Relaxed surfaces of WCoB (Pnma)

Miller indices refer to the conventional cell with roughly a = 5.7 Å, b = 3.2 Å, c = 6.7 Å. A slab's termination, or an adsorbate's site, needn't be the most stable one. Unless it was free, the lattice is the bulk crystal's, which may come from another functional.

A (112) slab (16 B, 16 Co and 16 W atoms), relaxed in RPBE:
48
Lattice="6.6221 0 0 3.2238 8.7492 0 0 0 22.4195" pbc="T T F"
B 5.654 3.931 7.546
Co 6.937 5.69 7.501
B 1.663 1.779 7.609
W 3.506 3.287 7.864
Co 4.441 8.582 7.934
Co 3.483 0.792 7.993
W 8.598 7.583 7.965
W 5.959 1.664 8.176
W 4.576 5.887 8.307
B 6.282 7.525 8.25
Co 7.625 3.582 8.378
B 2.304 5.311 8.379
Co 5.441 3.794 9.6
B 3.291 8.645 9.641
B 4.176 2.093 9.668
W 1.866 1.466 9.906
W 7.094 5.74 9.973
Co 2.918 6.641 10.116
Co 5.169 7.651 10.104
W 7.601 8.506 10.23
W 2.943 4.062 10.371
B 7.289 3.472 10.585
B 4.787 5.623 10.62
Co 6.06 1.736 10.708
Co 3.785 1.956 11.711
B 2.557 0.221 11.835
B 8.283 6.818 11.799
W 3.505 8.379 12.048
W 5.469 3.936 12.189
Co 7.9 4.791 12.315
Co 3.529 5.8 12.304
W 5.976 6.701 12.446
W 1.358 2.226 12.514
B 5.67 1.6 12.751
B 3.157 3.796 12.779
Co 7.629 8.647 12.82
Co 2.22 0.11 14.041
B 4.143 7.13 14.04
W 8.494 6.554 14.113
W 3.887 2.028 14.243
B 6.788 4.917 14.169
Co 6.363 2.9 14.426
Co 2.006 3.86 14.485
W 4.472 4.858 14.454
W 6.34 0.405 14.555
B 1.56 1.913 14.811
Co 6.133 6.751 14.918
B 7.416 8.51 14.874

A (112) slab with N added as an adsorbate (16 B, 16 Co, 1 N and 16 W atoms), relaxed in RPBE with the first 24 atoms held:
49
Lattice="6.6221 0 0 3.2238 8.7492 0 0 0 22.4195" pbc="T T F"
B 5.654 3.931 6.296
Co 6.937 5.69 6.251
B 1.663 1.779 6.359
W 3.506 3.287 6.614
Co 3.483 0.792 6.743
W 8.598 7.583 6.715
Co 4.441 8.582 6.684
W 5.959 1.664 6.926
B 6.282 7.525 7
Co 7.625 3.582 7.128
B 2.304 5.311 7.129
W 4.576 5.887 7.057
Co 5.441 3.794 8.35
B 4.176 2.093 8.418
B 3.291 8.645 8.391
W 1.866 1.466 8.656
W 7.094 5.74 8.723
Co 2.918 6.641 8.866
Co 5.169 7.651 8.854
W 7.601 8.506 8.98
W 2.943 4.062 9.121
B 7.289 3.472 9.335
B 4.787 5.623 9.37
Co 6.06 1.736 9.458
Co 3.785 1.964 10.46
B 8.285 6.83 10.543
B 2.559 0.235 10.593
W 3.502 8.384 10.795
W 5.476 3.912 10.941
Co 7.911 4.806 11.038
Co 3.544 5.798 11.035
W 5.971 6.695 11.196
W 1.349 2.231 11.274
B 5.651 1.61 11.522
B 3.166 3.8 11.552
Co 7.627 8.643 11.568
Co 2.197 0.092 12.781
B 6.776 4.935 12.813
W 8.527 6.54 12.84
B 4.155 7.142 12.802
W 3.842 1.981 13.073
Co 1.941 3.89 13.209
W 6.35 0.375 13.294
Co 6.328 2.905 13.278
W 4.491 4.855 13.27
B 1.513 1.9 13.554
B 7.407 8.459 13.61
Co 6.136 6.743 13.669
N 4.667 3.218 14.313

A (112) slab with N added as an adsorbate (16 B, 16 Co, 1 N and 16 W atoms), relaxed in RPBE with the first 24 atoms held:
49
Lattice="6.6221 0 0 3.2238 8.7492 0 0 0 22.4195" pbc="T T F"
B 5.654 3.931 6.296
Co 6.937 5.69 6.251
B 1.663 1.779 6.359
W 3.506 3.287 6.614
Co 3.483 0.792 6.743
W 8.598 7.583 6.715
Co 4.441 8.582 6.684
W 5.959 1.664 6.926
B 6.282 7.525 7
Co 7.625 3.582 7.128
B 2.304 5.311 7.129
W 4.576 5.887 7.057
Co 5.441 3.794 8.35
B 4.176 2.093 8.418
B 3.291 8.645 8.391
W 1.866 1.466 8.656
W 7.094 5.74 8.723
Co 2.918 6.641 8.866
Co 5.169 7.651 8.854
W 7.601 8.506 8.98
W 2.943 4.062 9.121
B 7.289 3.472 9.335
B 4.787 5.623 9.37
Co 6.06 1.736 9.458
Co 3.787 1.945 10.463
B 2.55 0.223 10.594
B 8.293 6.815 10.556
W 3.493 8.385 10.807
W 5.465 3.932 10.93
Co 7.907 4.789 11.041
Co 3.552 5.813 11.033
W 6 6.706 11.204
W 1.346 2.22 11.262
B 5.666 1.588 11.521
B 3.142 3.827 11.517
Co 7.625 8.629 11.593
Co 2.167 0.132 12.776
B 4.17 7.166 12.756
B 6.788 4.916 12.864
W 8.589 6.457 12.908
W 3.859 2.111 12.967
Co 6.352 2.889 13.17
Co 1.992 3.857 13.224
W 4.497 4.895 13.186
W 6.244 0.39 13.396
B 1.503 1.898 13.555
Co 6.151 6.732 13.713
B 7.199 8.738 13.732
N 8.115 7.79 14.352
